Relaxed structures: amorphous SiO2/HfO2 with an oxide layer of 75% Rb and 25% Ba

Each slab has the added oxide between SiO2 below and HfO2 above. Learned potentials melted, quenched and relaxed it. DFT then relaxed only its middle, for up to 12 steps.

A slab (Ba2Hf24O101Rb6Si24), relaxed in r2SCAN:
157
Lattice="10.5 0 0 0 10.5 0 0 0 30" pbc="T T F"
O 6.724 8.22 5.329
O 9.567 7.525 5.351
O 1.742 6.793 5.807
O 4.538 7.1 5.85
Si 8.147 7.855 6.119
Si 0.199 6.823 6.329
Si 5.357 8.448 6.268
O 7.968 3.675 6.499
O 10.166 5.298 6.579
Si 3.17 6.574 6.579
O 4.016 9.436 6.61
O 6.979 1.038 6.792
O 5.403 3.307 6.779
O 3.407 5.007 6.83
O 8.493 9.266 6.901
O 7.877 6.436 6.963
Si 6.842 2.643 7.127
Si 8.683 5.002 7.185
O 6.141 8.973 7.625
Si 7.304 10.127 7.612
Si 4.506 4.257 7.746
O 0.11 7.643 7.731
O 3.148 7.397 7.983
Si 3.329 9.028 8.058
O 1.824 9.548 8.308
O 6.963 2.756 8.737
O 5.345 5.358 8.659
O 3.683 3.305 8.757
O 8.854 4.557 8.758
Si 0.592 8.653 8.895
O 7.638 0.006 9.139
O 9.391 1.949 9.384
O 4.172 9.455 9.374
O 10.077 9.801 9.378
Si 8.34 3.197 9.48
Si 9.049 0.415 9.842
O 0.87 7.685 10.154
Si 3.284 3.628 10.296
Si 5.33 5.751 10.252
O 1.891 4.445 10.473
O 4.519 7.11 10.451
Si 4.466 8.683 10.789
O 4.533 4.501 10.943
O 6.794 6.004 10.895
O 7.842 3.366 11
O 3.163 2.234 11.079
O 8.906 0.397 11.434
O 5.899 9.203 11.418
O 9.153 7.052 11.53
Si 0.249 7.414 11.627
Rb 5.747 1.608 11.69
O 10.167 3.861 11.845
Si 1.129 4.55 11.924
O 3.353 8.918 11.925
Si 7.779 6.427 12.125
O 0.965 6.115 12.283
Si 8.675 3.636 12.379
O 0.446 8.781 12.443
O 1.478 0.93 12.499
Si 2.627 2.097 12.656
O 1.954 3.607 12.947
Si 8.742 0.618 13.027
O 8.079 5.038 12.963
Si 6.359 9.028 13.002
O 7.103 7.565 13.086
O 8.487 2.247 13.24
Si 0.983 10.082 13.268
O 7.404 10.244 13.396
Si 3.474 8.568 13.582
O 3.801 1.889 13.65
O 10.03 0.134 13.879
O 5.021 9.187 13.881
O 3.385 7.08 14.008
O 2.233 9.554 14.16
Ba 4.18 4.572 15.024
Rb 4.625 0.762 16.126
O 5.978 3.198 16.158
Rb 8.332 1.725 16.322
O 10.428 4.812 16.342
Ba 8.507 7.462 16.323
Rb 1.415 7.345 16.421
Rb 1.245 2.029 16.496
O 6.038 6.069 16.48
O 6.481 9.073 17.018
O 3.203 3.819 17.128
O 9.881 9.267 17.12
O 3.558 8.677 17.248
Hf 5.194 7.647 17.445
Hf 6.229 4.272 17.719
O 8.145 3.966 17.941
Hf 10.076 4.721 18.186
O 9.055 6.426 18.496
O 8.348 0.53 18.601
O 4.581 5.756 18.635
O 1.645 0.509 18.653
O 1.421 5.758 18.735
O 4.747 0.362 18.767
O 1.28 8.503 18.931
Hf 2.901 4.399 18.96
Hf 6.747 10.015 19.011
O 0.699 3.158 19.058
Hf 3.02 9.545 19.106
Hf 9.927 9.605 19.09
O 5.603 3.113 19.258
O 5.451 8.238 19.328
O 8.066 8.637 19.517
O 3.086 2.848 20.225
Hf 1.377 1.633 20.281
Hf 4.779 1.648 20.347
Rb 8.347 2.715 20.303
Hf 8.556 6.875 20.412
Hf 1.306 7.036 20.377
Hf 4.761 6.718 20.471
O 3.155 8.058 20.501
O 10.296 0.467 20.715
O 10.137 8.151 20.696
O 3.085 0.351 20.834
O 6.419 0.438 20.808
O 3.093 5.543 20.842
O 10.109 5.568 20.829
O 6.665 5.942 20.781
O 1.358 1.583 22.52
O 4.87 1.584 22.517
O 8.363 1.589 22.518
O 1.366 6.832 22.513
O 4.861 6.834 22.515
O 8.362 6.837 22.512
O 1.364 4.303 22.709
O 4.862 4.305 22.705
O 8.363 4.31 22.713
O 1.361 9.555 22.71
O 4.862 9.556 22.714
O 8.362 9.56 22.709
Hf 3.112 0.169 23
Hf 6.612 0.175 23.002
Hf 10.112 0.175 23.002
Hf 3.113 5.421 22.996
Hf 6.612 5.423 22.995
Hf 10.114 5.421 22.995
Hf 1.362 2.836 24.103
Hf 4.863 2.837 24.1
Hf 8.362 2.837 24.104
Hf 1.361 8.082 24.099
Hf 4.861 8.084 24.101
Hf 8.361 8.087 24.097
O 3.114 1.54 24.47
O 6.616 1.542 24.478
O 10.11 1.541 24.478
O 3.113 3.982 24.526
O 6.61 3.985 24.524
O 10.113 3.984 24.527
O 3.112 6.788 24.471
O 6.611 6.791 24.47
O 10.114 6.791 24.467
O 3.109 9.231 24.529
O 6.612 9.233 24.527
O 10.11 9.232 24.526

A slab (Ba2Hf24O101Rb6Si24), relaxed in r2SCAN:
157
Lattice="10.5 0 0 0 10.5 0 0 0 30" pbc="T T F"
O 8.241 4.316 5.412
O 5.349 4.508 5.544
O 0.232 5.026 5.531
O 10.277 2.437 5.933
O 2.716 5.594 5.945
O 0.695 7.567 6.002
Si 9.689 3.949 6.117
Si 6.854 4.629 6.226
O 0.072 10.287 6.18
Si 1.188 6.043 6.349
O 8.18 1.117 6.374
O 2.595 9.152 6.36
Si 3.985 4.705 6.47
O 5.634 1.477 6.593
Si 9.772 1.103 6.732
O 3.477 3.138 6.709
O 6.851 6.189 6.736
Si 0.996 9.025 6.668
O 5.046 8.304 7.173
Si 7.044 1.832 7.288
Si 4.295 1.884 7.406
O 6.988 3.467 7.378
Si 3.743 9.258 7.51
O 3.729 0.395 7.723
O 9.613 4.097 7.745
O 4.532 5.652 7.72
Si 5.669 6.847 7.676
O 0.929 5.877 7.96
O 0.747 9.041 8.279
O 9.845 1.242 8.383
O 7.288 1.22 8.785
O 4.702 2.615 8.79
Si 10.188 5.199 8.783
O 3.22 8.6 8.903
O 8.946 6.193 9.068
O 6.398 7.083 9.101
Si 1.7 8.73 9.538
Si 8.762 1.029 9.595
Si 7.664 6.496 9.978
O 0.23 4.55 10.121
O 1.299 7.321 10.227
Rb 6.17 9.703 10.17
Si 4.102 2.692 10.319
O 2.589 3.326 10.302
O 8.824 10.201 10.383
O 8.927 2.366 10.553
O 1.687 9.837 10.723
O 7.287 5.234 10.934
O 4.17 1.195 10.964
O 7.958 7.691 11.017
Si 1.375 4.007 11.125
O 4.919 3.671 11.307
Si 1.216 6.907 11.792
O 1.774 5.393 11.939
Si 9.538 2.556 12.025
O 0.656 2.856 12.017
O 10.209 7.07 12.329
Si 1.779 9.669 12.343
Si 4.38 0.656 12.535
Si 7.651 4.888 12.503
Rb 4.774 6.949 12.473
Si 8.693 7.621 12.457
O 8.948 3.955 12.645
O 2.137 8.038 12.573
O 5.335 9.927 12.719
O 2.86 0.16 12.997
O 9.155 1.314 12.978
Si 4.917 3.627 12.975
O 7.912 6.367 13.231
O 8.527 9.024 13.195
O 0.438 9.912 13.157
O 6.46 4.16 13.271
O 4.781 2.02 13.364
O 3.903 4.551 13.711
Si 9.447 10.348 13.661
O 9.28 10.468 15.212
Rb 6.535 9.824 15.409
Rb 1.535 9.977 15.974
Rb 3.928 2.793 16.092
Rb 3.077 6.022 16.33
Ba 8.929 2.381 16.507
Ba 8.035 5.981 16.569
O 6.147 1.408 16.915
O 10.258 4.775 16.878
O 5.637 5.075 16.86
O 0.742 1.566 17.162
O 7.546 3.797 18.397
O 1.546 6.669 18.646
Hf 5.713 1.066 18.731
O 6.874 6.7 18.723
O 6.902 9.8 18.695
O 4.372 9.934 18.706
O 4.652 2.987 18.8
Hf 5.774 4.816 18.785
Hf 0.216 4.97 18.762
O 4.328 6.657 18.797
O 9.504 6.705 18.753
O 1.647 9.835 18.762
O 9.63 9.947 18.784
Hf 0.422 1.104 18.998
O 9.981 2.993 19.001
Hf 0.424 8.276 19.301
Hf 5.68 8.271 19.294
O 2.035 4.465 19.696
O 7.235 1.454 20.026
O 2.031 1.449 20.145
Hf 8.355 3.19 20.233
Hf 2.983 6.438 20.221
Hf 3.337 3.016 20.346
Hf 3.054 10.026 20.279
Hf 8.263 10.081 20.287
Hf 8.186 6.544 20.369
O 7.08 4.837 20.589
O 4.45 1.191 20.749
O 9.675 4.928 20.683
O 1.882 8.213 20.666
O 7.086 8.305 20.724
O 9.631 1.187 20.785
O 4.347 4.834 20.753
O 4.357 8.326 20.801
O 9.611 8.309 20.818
O 8.48 3.044 22.431
O 3.231 3.05 22.431
O 3.229 6.545 22.43
O 8.479 6.547 22.43
O 3.228 10.044 22.429
O 8.479 10.046 22.432
O 0.51 3.045 22.627
O 5.758 3.045 22.629
O 0.508 6.541 22.628
O 5.758 6.547 22.626
O 0.506 10.044 22.627
O 5.759 10.046 22.628
Hf 4.647 1.295 22.912
Hf 9.895 1.295 22.913
Hf 4.644 4.796 22.914
Hf 9.895 4.793 22.914
Hf 4.644 8.296 22.913
Hf 9.894 8.292 22.913
Hf 1.982 3.044 24.017
Hf 7.232 3.045 24.018
Hf 1.982 6.542 24.017
Hf 7.23 6.545 24.016
Hf 1.981 10.043 24.014
Hf 7.233 10.045 24.018
O 0.837 1.295 24.44
O 3.279 1.296 24.382
O 6.087 1.295 24.442
O 8.529 1.298 24.389
O 0.835 4.793 24.444
O 3.278 4.798 24.389
O 6.085 4.797 24.441
O 8.526 4.796 24.386
O 0.838 8.293 24.437
O 3.279 8.295 24.388
O 6.087 8.297 24.44
O 8.53 8.295 24.389

A slab (Ba2Hf24O101Rb6Si24), relaxed in r2SCAN:
157
Lattice="10.5 0 0 0 10.5 0 0 0 30" pbc="T T F"
O 6.974 1.133 5.439
O 4.211 0.313 5.62
O 9.504 0.503 5.629
O 8.792 3.213 5.629
O 1.548 0.157 5.664
Si 8.408 1.641 6.028
O 10.424 8.464 6.157
Si 5.689 0.572 6.29
Si 2.854 0.858 6.336
O 9.564 5.928 6.277
Si 0.152 10.073 6.323
O 3.076 2.492 6.411
Si 8.686 4.574 6.574
O 7.142 5.053 6.556
O 6.045 9.573 6.784
Si 9.586 7.378 7.054
O 4.683 4.481 7.173
O 8.088 7.968 7.154
O 5.433 1.809 7.327
Si 4.251 2.934 7.472
Si 5.97 5.375 7.62
O 8.391 1.663 7.663
O 5.741 6.997 7.699
Si 6.633 8.383 7.697
O 2.651 0.529 7.946
O 0.504 2.255 8.001
O 0.215 10.229 7.958
O 9.149 4.119 8.068
Si 9.465 2.589 8.465
Si 1.196 0.878 8.58
O 10.138 7.206 8.588
Rb 2.851 8.173 8.882
O 3.826 2.789 9.012
O 6.43 4.784 9.056
O 6.766 9.087 9.139
O 9.418 2.225 10.021
Si 9.752 6.594 10.081
O 1.139 0.872 10.189
O 1.85 3.95 10.174
O 8.119 6.635 10.168
O 5.019 0.233 10.364
Si 3.33 3.363 10.441
O 10.09 5.038 10.404
Si 6.814 5.649 10.425
Si 6.383 9.832 10.51
O 5.528 6.591 10.722
O 7.606 0.331 10.842
Si 10.493 1.632 11.103
O 4.146 4.568 11.062
O 0.243 7.437 11.056
O 2.891 6.932 11.22
Si 0.756 4.36 11.3
O 3.319 2.045 11.418
Si 4.72 1.261 11.628
O 5.821 2.426 11.625
O 7.187 4.657 11.634
Si 4.266 6.093 11.707
O 6.171 8.92 11.831
O 0.442 2.914 11.983
O 9.825 0.54 12.097
Si 1.484 7.044 12.141
Si 8.209 0.801 12.272
O 1.205 5.404 12.437
O 8.162 2.379 12.557
Si 6.815 3.335 12.556
O 4.841 0.372 12.982
O 4.528 6.121 13.228
Si 5.972 9.684 13.287
O 1.554 7.932 13.405
O 7.469 10.466 13.452
O 6.41 3.664 14.025
Rb 7.142 6.324 14.26
O 5.661 8.808 14.525
Rb 10.39 9.935 14.781
Rb 2.721 6.069 15.21
Rb 3.105 9.679 15.828
O 9.36 7.85 15.91
Ba 6.281 2.536 16.404
Rb 10.167 3.031 16.535
Ba 7.037 9.042 16.662
O 1.032 0.617 16.977
O 4.966 0.586 17.037
Si 9.71 6.766 17.004
O 8.15 0.807 17.088
O 8.455 5.692 17.061
O 0.701 6.089 17.072
O 9.593 7.382 18.599
O 3.016 4.646 18.745
O 3 9.877 18.733
Hf 1.363 0.708 18.827
O 2.996 1.949 18.816
O 6.292 4.648 18.755
O 6.347 7.19 18.838
O 6.425 2.001 18.911
O 3.022 7.136 18.853
Hf 4.671 0.571 18.992
O 9.958 1.795 19.004
O 9.958 4.734 19.02
O 6.457 9.944 18.953
Hf 8.083 0.802 19.067
Hf 1.323 5.738 19.088
Hf 8.046 5.738 19.113
Hf 4.663 5.837 19.32
O 0.938 9.544 20.072
Hf 2.887 8.548 20.28
O 8.444 9.627 20.26
Hf 2.949 3.179 20.408
Hf 9.977 3.226 20.44
Hf 9.899 8.319 20.421
Hf 6.42 8.519 20.386
Hf 6.376 3.26 20.458
O 8.109 4.343 20.587
O 1.275 4.35 20.602
O 4.644 9.563 20.572
O 4.651 4.416 20.733
O 1.141 7.047 20.735
O 4.682 1.848 20.837
O 8.155 7.059 20.816
O 1.254 1.849 20.851
O 8.136 1.878 20.884
O 4.706 7.096 20.876
O 2.922 2.986 22.515
O 6.434 2.984 22.518
O 9.93 2.986 22.518
O 2.926 8.234 22.51
O 6.434 8.234 22.512
O 9.929 8.235 22.511
O 2.925 0.457 22.71
O 6.43 0.456 22.708
O 9.927 0.458 22.713
O 2.928 5.706 22.711
O 6.426 5.705 22.707
O 9.926 5.705 22.711
Hf 1.176 1.573 23.002
Hf 4.677 1.571 22.994
Hf 8.179 1.575 23
Hf 1.176 6.82 22.993
Hf 4.678 6.821 22.995
Hf 8.177 6.822 22.993
Hf 2.926 4.234 24.102
Hf 6.427 4.237 24.101
Hf 9.926 4.235 24.104
Hf 2.926 9.482 24.097
Hf 6.429 9.486 24.097
Hf 9.927 9.482 24.099
O 1.176 0.128 24.528
O 4.678 0.13 24.52
O 8.176 0.132 24.527
O 1.179 2.939 24.478
O 4.674 2.94 24.466
O 8.182 2.94 24.477
O 1.175 5.382 24.525
O 4.678 5.382 24.528
O 8.173 5.383 24.525
O 1.179 8.185 24.467
O 4.678 8.189 24.466
O 8.18 8.189 24.468

A slab (Ba2Hf24O101Rb6Si24), relaxed in r2SCAN:
157
Lattice="10.5 0 0 0 10.5 0 0 0 30" pbc="T T F"
O 3.003 5.303 5.46
O 2.218 7.992 5.493
O 0.328 6.162 5.693
O 0.389 10.054 5.73
O 3.007 0.001 6.023
O 3.948 2.685 6.013
Si 1.937 6.441 5.998
O 8.006 0.011 6.151
O 5.602 4.932 6.24
O 9.13 8.247 6.219
Si 4.059 4.326 6.306
Si 1.809 9.397 6.255
O 8.254 5.712 6.457
Si 9.46 9.825 6.514
Si 9.542 6.713 6.571
Si 3.913 1.186 6.732
O 5.473 0.71 6.888
Si 6.841 5.403 7.237
Si 6.946 0.243 7.394
O 2.064 6.485 7.623
O 3.537 4.511 7.786
O 1.465 8.93 7.818
O 9.767 10.467 8.004
O 6.519 6.773 8.06
O 10.076 6.903 8.097
O 3.166 1.264 8.178
O 7.665 1.368 8.345
O 7.048 4.171 8.293
O 6.835 9.361 8.264
Si 1.074 7.456 8.458
Si 9.141 1.09 9.02
Si 6.793 7.977 9.119
Si 3.428 2.398 9.346
O 10.055 2.446 9.256
O 4.889 3.142 9.624
O 2.103 3.295 9.555
Si 6.424 3.653 9.745
Rb 3.612 5.854 9.944
O 8.147 7.696 9.931
O 1.279 7.555 10.028
Si 0.648 3.154 10.267
O 5.616 8.123 10.289
O 8.797 0.463 10.499
O 7.206 2.484 10.53
O 3.371 1.391 10.679
O 0.214 4.545 10.844
O 1.323 10.113 10.862
O 6.199 0.065 10.978
O 6.586 4.799 11.009
Si 7.448 1.052 11.191
Si 0.943 8.596 11.216
Si 2.098 0.894 11.524
Si 8.487 7.71 11.498
O 0.996 2.108 11.565
Si 5.884 9.106 11.587
O 9.899 8.434 11.68
O 8.54 6.214 12.131
Si 7.568 4.918 12.329
O 7.268 8.501 12.284
O 1.9 8.03 12.37
O 8.544 3.614 12.594
O 4.708 9.196 12.671
O 7.618 1.188 12.804
O 2.648 0.451 12.992
Ba 0.58 4.668 13.229
Si 8.415 2.327 13.627
O 6.871 5.136 13.827
Si 3.805 10.077 13.787
Si 1.69 8.04 13.981
O 9.794 1.704 14.171
O 0.285 8.819 14.322
O 1.78 6.542 14.493
O 2.97 8.883 14.594
O 4.63 0.373 14.851
O 7.608 2.918 14.914
O 9.313 5.037 15.03
Si 7.816 4.556 15.174
Rb 7.207 7.77 15.18
Hf 9.866 10.398 15.177
Rb 4.119 6.313 15.802
O 8.233 10.025 16.142
Rb 5.22 2.615 16.265
Rb 0.506 2.875 16.524
O 0.533 0.138 16.584
O 7.145 4.916 16.591
Rb 0.473 7.489 16.702
O 2.324 4.654 17.485
Ba 3.998 10.119 17.452
O 6.222 8.549 17.887
Hf 7.651 9.975 18.217
O 6.148 0.922 18.341
O 2.057 1.371 18.384
O 9.487 9.015 18.378
O 1.982 9.139 18.393
O 9.185 1.078 18.512
O 9.353 6.354 18.471
O 5.64 5.895 18.575
Hf 7.675 5.17 18.685
O 2.288 6.669 18.719
Hf 0.523 10.442 18.758
O 9.709 3.881 18.904
Hf 0.733 5.245 18.918
Hf 3.718 5.122 18.985
O 4.343 3.227 19.237
O 7.275 3.449 19.604
Hf 5.825 7.681 19.834
O 4.218 8.828 19.877
Hf 5.826 1.983 20.002
Hf 9.11 2.306 20.04
O 2.003 4.178 20.011
O 7.532 8.876 20.041
Hf 2.5 2.249 20.055
Hf 9.34 7.821 20.052
Hf 2.365 8.076 20.107
O 7.576 6.309 20.399
O 0.499 9.065 20.417
O 0.525 1.377 20.465
O 0.46 6.408 20.542
O 4.069 1.081 20.592
O 7.567 1.096 20.622
O 4.035 6.343 20.577
O 2.298 2.322 22.211
O 5.795 2.323 22.207
O 9.296 2.325 22.208
O 2.298 7.57 22.194
O 5.801 7.574 22.193
O 9.305 7.571 22.192
O 2.301 5.041 22.394
O 5.799 5.044 22.386
O 9.3 5.043 22.392
O 2.299 10.295 22.398
O 5.798 10.297 22.402
O 9.301 10.297 22.396
Hf 0.549 0.911 22.69
Hf 4.048 0.912 22.694
Hf 7.55 0.912 22.691
Hf 0.551 6.158 22.674
Hf 4.05 6.16 22.673
Hf 7.55 6.161 22.672
Hf 2.3 3.576 23.792
Hf 5.799 3.579 23.787
Hf 9.298 3.577 23.79
Hf 2.299 8.819 23.782
Hf 5.8 8.821 23.783
Hf 9.301 8.82 23.779
O 0.549 7.522 24.15
O 4.053 7.527 24.145
O 7.552 7.528 24.145
O 0.545 2.277 24.164
O 4.051 2.281 24.168
O 7.547 2.283 24.163
O 0.55 4.72 24.208
O 4.051 4.725 24.208
O 7.546 4.726 24.206
O 0.549 9.964 24.211
O 4.046 9.968 24.217
O 7.553 9.969 24.212

A slab (Ba2Hf24O101Rb6Si24), relaxed in r2SCAN:
157
Lattice="10.5 0 0 0 10.5 0 0 0 29" pbc="T T F"
O 2.867 2.865 5.141
O 5.545 3.432 5.108
O 0.218 3.483 5.103
O 0.972 0.906 5.24
O 7.656 1.917 5.177
O 0.403 8.743 5.297
O 8.999 10.304 5.296
O 10.279 6.094 5.414
O 8.203 4.44 5.513
Si 1.363 2.436 5.63
Si 7.058 3.302 5.725
O 2.228 7.192 5.826
Si 0.024 10.211 5.818
Si 9.795 4.607 5.864
Si 7.805 0.562 6.042
Si 4.264 2.882 5.988
Si 0.621 7.326 6.037
O 6.435 10.212 6.037
O 4.045 9.175 6.287
O 4.459 1.349 6.516
Si 3.308 7.849 6.835
Si 5.028 10.358 6.82
O 4.31 6.599 7.125
O 4.238 3.925 7.245
O 1.403 2.57 7.252
O 6.815 3.069 7.296
O 10.083 4.404 7.475
O 0.079 10.281 7.455
O 8.265 0.832 7.587
O 0.199 7.421 7.621
O 2.075 5.135 7.657
Si 3.682 5.298 7.879
Si 1.043 3.939 8.052
O 2.537 8.238 8.224
O 5.268 10.115 8.399
Si 9.358 0.05 8.508
Si 7.082 3.403 8.866
O 6.012 7.712 8.949
Si 1.119 7.824 8.928
O 6.639 4.965 8.981
O 8.724 9.185 9.024
O 3.858 5.625 9.445
Rb 2.523 0.937 9.501
O 8.579 3.352 9.504
O 9.914 1.095 9.592
O 6.266 2.239 9.639
O 0.755 3.44 9.556
Si 6.601 6.407 9.713
Si 5.406 9.22 9.822
O 0.733 9.148 9.857
Si 9.901 2.654 10.093
O 1.138 6.65 10.051
O 8.096 6.86 10.194
Si 8.171 8.477 10.364
O 4.143 8.309 10.468
O 4.899 0.239 10.725
Si 4.177 6.672 10.691
O 6.795 9.204 10.757
Si 5.837 1.519 11.04
O 5.695 6.234 11.08
Si 0.286 9.171 11.45
O 9.241 8.687 11.564
O 10.033 2.566 11.667
Si 1.439 6.539 11.71
O 3.074 6.321 11.805
O 5.349 2.815 11.969
O 0.363 0.074 12.183
O 6.973 1.13 12.188
O 1.25 8.135 12.223
O 2.105 1.913 12.414
Si 0.567 1.687 12.611
O 0.651 5.555 12.608
Si 6.449 2.387 13.185
Rb 8.027 5.993 13.242
Rb 3.316 4.018 13.499
O 7.734 3.231 13.627
Ba 3.039 10.08 13.677
O 10.459 1.846 14.104
Rb 8.177 9.861 14.086
O 5.482 6.761 14.33
O 5.528 2.191 14.466
O 5.392 9.887 14.785
Hf 9.07 2.76 15.187
Rb 1.32 6.216 15.518
O 3.149 1.148 15.675
Hf 5.413 8.046 15.68
O 8.806 4.626 15.766
O 3.192 8.364 15.898
Hf 4.958 0.996 16.04
O 8.002 1.353 16.037
Rb 5.89 4.627 15.986
O 7.423 8.111 16.227
O 10.009 2.739 17.133
O 4.829 6.984 17.433
O 4.988 2.489 17.46
O 4.964 9.897 17.478
O 9.979 6.47 17.553
O 9.496 9.751 17.681
Hf 8.997 4.59 17.813
Hf 3.262 8.677 17.828
Hf 8.5 7.872 17.864
Hf 8.805 1.264 17.97
O 1.864 5.011 18.207
O 7.454 5.923 18.187
O 2.102 10.316 18.257
Ba 2.202 2.485 18.423
O 7.698 3.146 18.368
O 1.729 7.918 18.855
O 7.157 0.829 19.021
Hf 5.758 6.495 19.118
Hf 5.913 2.704 19.179
Hf 0.76 6.188 19.193
O 7.027 8.265 19.162
Hf 0.469 9.672 19.19
Hf 5.831 9.897 19.298
O 5.068 4.578 19.55
O 10.068 0.995 19.568
O 9.852 4.72 19.646
O 4.657 1.108 19.746
O 9.801 8.029 19.694
O 4.492 8.214 19.665
O 0.628 2.839 21.329
O 5.877 2.838 21.328
O 0.63 6.34 21.331
O 5.88 6.34 21.33
O 0.629 9.839 21.329
O 5.88 9.839 21.33
O 3.35 2.837 21.524
O 8.601 2.837 21.523
O 3.35 6.335 21.525
O 8.602 6.336 21.525
O 3.351 9.835 21.525
O 8.601 9.836 21.525
Hf 4.464 1.086 21.812
Hf 9.715 1.086 21.812
Hf 4.465 4.586 21.813
Hf 9.716 4.585 21.813
Hf 4.466 8.086 21.814
Hf 9.715 8.087 21.813
Hf 1.879 2.835 22.913
Hf 7.128 2.835 22.913
Hf 1.879 6.334 22.916
Hf 7.129 6.334 22.915
Hf 1.879 9.833 22.915
Hf 7.129 9.834 22.913
O 0.583 1.088 23.286
O 3.024 1.084 23.335
O 5.832 1.09 23.286
O 8.274 1.084 23.336
O 0.583 4.588 23.287
O 3.025 4.585 23.339
O 5.833 4.588 23.285
O 8.275 4.584 23.337
O 0.582 8.09 23.289
O 3.024 8.082 23.338
O 5.832 8.089 23.288
O 8.274 8.084 23.337

A slab (Ba2Hf24O101Rb6Si24), relaxed in r2SCAN:
157
Lattice="10.5 0 0 0 10.5 0 0 0 29" pbc="T T F"
O 1.528 5.65 5.049
O 10.086 7.745 5.149
O 7.409 8.107 5.237
O 4.692 8.739 5.19
O 2.846 0.21 5.298
O 0.362 1.265 5.324
O 2.357 2.89 5.251
O 3.949 4.829 5.674
Si 0.961 7.053 5.731
O 2.122 8.178 5.669
O 8.904 10.155 5.718
Si 1.901 1.433 5.812
Si 2.369 4.428 5.804
O 8.444 2.309 5.95
Si 8.849 8.543 5.87
Si 3.306 9.261 5.896
O 6.804 4.389 5.963
Si 5.981 8.136 6
Si 9.491 1.085 6.17
Si 5.364 5.053 6.444
O 5.612 6.641 6.484
Si 8.04 3.655 6.773
O 9.398 4.539 7.025
O 0.579 6.617 7.248
O 1.598 4.3 7.26
O 6.166 9.104 7.308
O 1.927 1.31 7.445
O 8.875 8.168 7.444
O 3.611 9.394 7.496
O 9.86 1.13 7.757
Si 0.256 5.11 7.763
O 5.057 4.369 7.875
O 7.438 3.297 8.25
Si 4.966 9.235 8.387
Si 0.757 1.27 8.562
Si 6.077 3.807 8.949
Si 9.133 8.031 9.056
O 4.907 7.886 9.303
O 0.389 2.624 9.434
O 0.34 5.143 9.356
O 5.183 10.455 9.45
O 8.503 6.619 9.579
O 0.168 8.096 9.563
O 1.117 0.231 9.727
O 6.47 5.091 9.8
O 8.293 9.171 9.84
O 5.341 2.74 9.88
Si 10.45 3.909 10.31
Si 7.857 5.483 10.485
O 2.632 7.63 10.502
O 8.856 4.188 10.614
Si 4.202 7.721 10.766
Si 1.057 7.769 10.93
Si 5.384 10.441 11.073
O 3.031 3.101 11.224
Si 0.655 0.141 11.296
Si 4.604 2.79 11.323
Si 8.335 9.66 11.404
O 6.935 0.038 11.538
O 9.535 0.324 11.459
O 4.724 6.426 11.577
O 4.675 9.071 11.614
O 4.761 1.248 11.845
O 0.552 3.713 11.794
O 0.512 6.576 11.775
O 1.064 9.183 11.812
O 7.288 5.767 11.994
O 1.36 1.273 12.222
O 5.388 3.887 12.242
Si 1.837 2.84 12.319
Si 5.703 5.502 12.492
O 8.446 8.614 12.567
Rb 8.16 2.461 12.684
Ba 9.403 6.329 13.614
O 2.306 3.266 13.765
O 5.623 5.901 14.017
Rb 6.154 8.616 14.434
O 7.763 3.834 14.97
Rb 0.123 10.333 15.077
Rb 5.729 1.574 15.356
O 3.539 9.341 15.446
O 0.049 7.449 15.567
O 4.402 4.011 15.724
O 0.334 2.966 15.774
Hf 2.407 3.373 15.809
O 7.665 6.689 15.814
Hf 6.204 5.058 15.913
Ba 2.67 7.027 15.975
O 2.921 1.681 16.546
Hf 8.98 3.212 16.456
O 8.442 1.212 16.612
Hf 9.187 7.126 16.941
Hf 3.237 10.294 17.041
O 9.581 5.084 17.307
O 5.179 6.135 17.291
O 2.021 4.654 17.359
O 7.121 4.045 17.461
O 1.364 9.97 17.604
O 5.063 0.271 17.79
O 8.738 9.092 17.916
O 1.187 7.358 18.263
O 3.889 8.288 18.471
Hf 8.562 0.7 18.561
O 8.992 2.691 18.66
O 8.31 6.657 18.762
Rb 1.253 2.285 19.04
Rb 4.856 2.972 18.954
Hf 1.369 5.604 18.978
Hf 8.312 4.661 19.057
Hf 4.983 6.538 19.183
Hf 1.186 9.149 19.4
Hf 5 9.686 19.415
O 6.995 0.024 19.747
O 10.166 0.17 19.709
O 6.211 8.072 19.667
O 3.233 5.521 19.788
Hf 8.306 8.326 19.782
O 10.206 5.002 19.901
O 6.468 5.196 19.869
O 3.049 10.32 19.864
O 10.191 8.185 20.225
O 1.387 1.52 21.509
O 4.888 1.518 21.511
O 8.39 1.521 21.51
O 1.39 6.768 21.508
O 4.889 6.768 21.506
O 8.388 6.77 21.508
O 1.393 4.242 21.705
O 4.891 4.242 21.705
O 8.391 4.243 21.704
O 1.395 9.493 21.706
O 4.891 9.492 21.706
O 8.391 9.494 21.705
Hf 3.144 0.107 21.996
Hf 6.641 0.107 21.995
Hf 10.143 0.107 21.993
Hf 3.142 5.356 21.992
Hf 6.641 5.357 21.992
Hf 10.142 5.357 21.991
Hf 1.391 2.77 23.093
Hf 4.891 2.771 23.095
Hf 8.392 2.771 23.093
Hf 1.392 8.02 23.093
Hf 4.891 8.019 23.093
Hf 8.39 8.021 23.092
O 3.139 1.479 23.465
O 6.641 1.478 23.465
O 10.142 1.475 23.465
O 3.142 3.92 23.522
O 6.642 3.919 23.519
O 10.141 3.916 23.516
O 3.143 6.728 23.462
O 6.639 6.727 23.463
O 10.14 6.725 23.463
O 3.142 9.169 23.524
O 6.641 9.168 23.521
O 10.142 9.165 23.516
